Relaxed structures from a DFT study of the aqueous cleavage of the Si-O bond of Si(CH3)(OH)2-OSiH3 (a cluster model of a low-k organosilicate) by HF2⁻ with NH4⁺; 3 further explicit waters, its parts already together

They can include metastable forms and fragments. Learned potentials proposed many of the starting structures.

The reactants' complex (1 C, 2 F, 19 H, 1 N, 6 O and 2 Si atoms, singlet), relaxed in B3LYP-D4 in a continuum of water:
31
pbc="F F F"
C 0.277 -3.702 -0.496
Si 0.429 -1.881 -0.248
O -0.967 -1.077 -0.613
O 1.675 -1.328 -1.149
O 0.701 -1.538 1.337
Si 0.163 -1.565 2.887
F -1.271 -0.193 -2.985
F 1.938 1.232 -1.342
N 1.17 1.944 1.097
O -1.528 1.097 0.891
O -0.083 1.833 -2.646
O -1.626 3.117 -0.942
H 1.213 -4.216 -0.225
H -0.532 -4.109 0.131
H 0.047 -3.937 -1.548
H -1.116 -0.785 -1.564
H 1.809 -0.341 -1.229
H 0.753 -2.724 3.599
H 0.586 -0.312 3.557
H -1.316 -1.67 2.926
H -0.651 2.382 -2.019
H 1.527 1.681 0.135
H 0.172 1.654 1.179
H 1.246 2.957 1.23
H 1.728 1.474 1.817
H -1.404 0.262 0.368
H -2.192 0.904 1.569
H 0.774 1.596 -2.127
H -0.636 0.891 -2.828
H -1.213 3.902 -0.55
H -1.673 2.451 -0.212

The products' complex (1 C, 2 F, 19 H, 1 N, 6 O and 2 Si atoms, singlet), relaxed in B3LYP-D4 in a continuum of water:
31
pbc="F F F"
C 3.122 1.069 -1.218
Si 2.437 -0.417 -0.388
O 0.891 -0.69 -0.846
O 2.609 -0.345 1.228
O -1.57 0.77 1.415
Si -0.417 1.88 1.84
F 3.297 -1.704 -0.908
F -0.831 -1.639 0.801
N -2.835 -1.795 -0.977
O -0.467 1.041 -2.514
O -2.843 1.021 -1.098
O 0.983 -1.893 2.687
H 4.186 1.203 -0.965
H 3.036 0.973 -2.312
H 2.573 1.97 -0.905
H 0.229 -1.103 -0.216
H 2.044 -0.916 1.821
H -1.148 3.122 2.183
H 0.515 2.153 0.717
H 0.367 1.416 3.011
H -1.286 -0.167 1.219
H -2.069 -1.892 -0.265
H -2.98 -0.767 -1.133
H -2.559 -2.248 -1.855
H -3.699 -2.227 -0.634
H 0.052 0.439 -1.93
H 0.001 1.888 -2.475
H -2.497 1.058 -0.18
H -2.031 1.111 -1.652
H 0.214 -1.865 2.062
H 0.676 -1.445 3.49

An intermediate (1 C, 2 F, 19 H, 1 N, 6 O and 2 Si atoms, singlet), relaxed in B3LYP-D4 in a continuum of water:
31
pbc="F F F"
C 2.154 -1.449 2.067
Si 0.781 -0.729 1.012
O 0.594 -1.219 -0.606
O -0.334 0.363 1.695
O 1.77 0.688 0.438
Si 3.271 1.284 0.67
F -0.35 -1.985 1.41
F -2.522 -0.052 -3.302
N -2.039 -1.89 -1.156
O -2.266 1.56 -1.561
O 0.311 2.266 -1.255
O -2.821 0.157 0.699
H 3.033 -1.686 1.445
H 1.852 -2.368 2.589
H 2.484 -0.72 2.825
H 1.063 -0.649 -1.232
H -0.038 1.281 1.619
H 4.328 0.324 0.25
H 3.419 2.518 -0.146
H 3.521 1.638 2.093
H 0.785 2.258 -2.1
H -2.537 -1.353 -0.421
H -1.01 -1.738 -1.011
H -2.309 -1.511 -2.077
H -2.27 -2.885 -1.093
H -2.533 1.113 -0.716
H -2.4 0.673 -2.551
H 0.843 1.684 -0.654
H -1.304 1.8 -1.447
H -3.518 0.385 1.331
H -1.956 0.24 1.184
